Relaxed structures: In0.1875Ga0.8125As0.0625Sb0.9375/In0.3125Al0.5625Ga0.125As0.5625Sb0.4375 on GaSb(001)

Each layer is strained to the substrate's lattice, and an alloy is one quasirandom cell.

Bulk In0.3125Al0.5625Ga0.125As0.5625Sb0.4375, strained in its (001) plane (9 Al, 9 As, 2 Ga, 5 In and 7 Sb atoms), relaxed in r2SCAN+rVV10:
32
Lattice="8.6394 0 0 0 8.6394 0 0 0 11.7666" pbc="T T T"
Ga 4.384 0.019 0.54
Al 8.55 0.143 0.63
In 4.311 4.294 0.665
Al 0.008 4.185 0.754
As 6.445 0.054 1.975
As 6.563 4.284 2.043
Sb 2.189 0.117 2.079
As 2.08 4.179 2.119
In 6.516 6.484 3.47
In 6.409 2.182 3.605
In 2.122 6.372 3.559
Al 2.248 2.282 3.676
As 4.245 2.339 5.129
Sb 0.072 2.202 5.23
Sb 4.344 6.348 5.193
Sb 8.614 6.427 5.307
In 4.297 0.132 6.559
Al 0.013 0.011 6.696
Al 4.322 4.207 6.774
Al 8.632 4.292 6.897
Sb 6.522 0.027 8.226
As 2.199 4.278 8.202
As 6.439 4.267 8.183
Sb 2.11 0.015 8.258
Al 2.261 6.362 9.598
Ga 6.403 6.364 9.576
Al 2.15 2.255 9.685
Al 6.49 2.27 9.669
As 4.333 2.11 10.928
As 8.625 2.225 11.014
As 4.335 6.517 10.965
Sb 8.638 6.428 11.06

A superlattice of the two layers (12 Al, 14 As, 23 Ga, 13 In and 34 Sb atoms), relaxed in r2SCAN:
96
Lattice="8.6394 0 0 0 8.6394 0 0 0 36.2787" pbc="T T T"
Ga 4.275 0.091 0.816
Ga 4.323 4.215 0.755
In 0.023 0.018 0.923
Ga 8.614 4.282 0.887
Sb 2.195 4.311 2.33
Sb 6.355 0.033 2.446
Sb 6.424 4.274 2.356
Sb 2.267 0.003 2.531
Ga 2.197 2.229 3.94
Ga 6.407 6.448 3.882
Ga 6.429 2.182 3.956
Ga 2.216 6.403 3.956
Sb 8.638 2.255 5.388
Sb 8.605 6.366 5.372
Sb 4.307 2.19 5.511
Sb 4.343 6.444 5.53
Ga 4.303 0.012 6.999
Ga 8.559 4.302 7.037
In 0.023 8.633 6.977
Ga 4.406 4.301 7.071
As 6.473 4.233 8.437
Sb 2.175 4.324 8.516
Sb 6.396 0.096 8.56
Sb 2.248 8.633 8.641
Ga 6.444 2.308 10.006
In 6.444 6.349 10.007
Ga 2.197 2.206 10.091
Ga 2.207 6.433 10.099
Sb 8.621 2.29 11.513
Sb 0.075 6.366 11.595
Sb 4.339 2.217 11.65
Sb 4.259 6.45 11.729
In 8.62 0.029 13.112
Ga 4.331 0.025 13.179
Ga 0.031 4.307 13.206
Ga 4.298 4.317 13.258
Sb 2.217 0.022 14.749
Sb 6.496 4.334 14.72
Sb 2.152 4.308 14.795
Sb 6.417 8.627 14.778
Ga 6.488 2.179 16.235
Ga 2.16 2.139 16.301
Ga 2.144 6.512 16.285
Ga 6.5 6.461 16.298
Sb 4.349 2.104 17.755
Sb 8.618 2.159 17.789
Sb 4.32 6.545 17.78
Sb 0.008 6.486 17.865
Ga 4.4 0.018 19.341
Al 8.544 0.043 19.378
Al 0.018 4.281 19.385
In 4.302 4.311 19.412
As 6.462 0.036 20.743
As 6.593 4.31 20.728
Sb 2.18 0.116 20.823
As 2.051 4.2 20.817
In 6.523 6.469 22.216
In 6.446 2.208 22.305
In 2.122 6.37 22.291
Al 2.226 2.301 22.377
As 4.25 2.355 23.8
Sb 4.343 6.347 23.915
Sb 0.079 2.213 23.952
Sb 8.622 6.425 24.036
In 4.297 0.151 25.248
Al 0.015 0.016 25.4
Al 4.321 4.201 25.47
Al 8.635 4.294 25.609
Sb 6.523 0.031 26.918
As 2.201 4.274 26.891
As 6.439 4.265 26.869
Sb 2.112 0.02 26.953
Al 6.495 2.275 28.35
Al 2.259 6.356 28.277
Ga 6.406 6.359 28.255
Al 2.145 2.262 28.369
As 4.334 2.112 29.58
As 4.334 6.512 29.623
As 8.625 2.243 29.699
Sb 0 6.411 29.745
Ga 4.381 0.019 30.936
Al 8.547 0.144 31.038
In 4.317 4.289 31.081
Al 0.007 4.181 31.241
As 6.437 0.054 32.352
Sb 2.19 0.113 32.461
As 6.529 4.271 32.508
As 2.122 4.169 32.572
In 6.473 6.518 33.87
In 6.355 2.128 34.03
In 2.154 6.395 33.964
Al 2.289 2.233 34.093
Sb 0.072 2.223 35.546
As 4.234 2.145 35.632
Sb 8.605 6.397 35.632
Sb 4.337 6.491 35.652
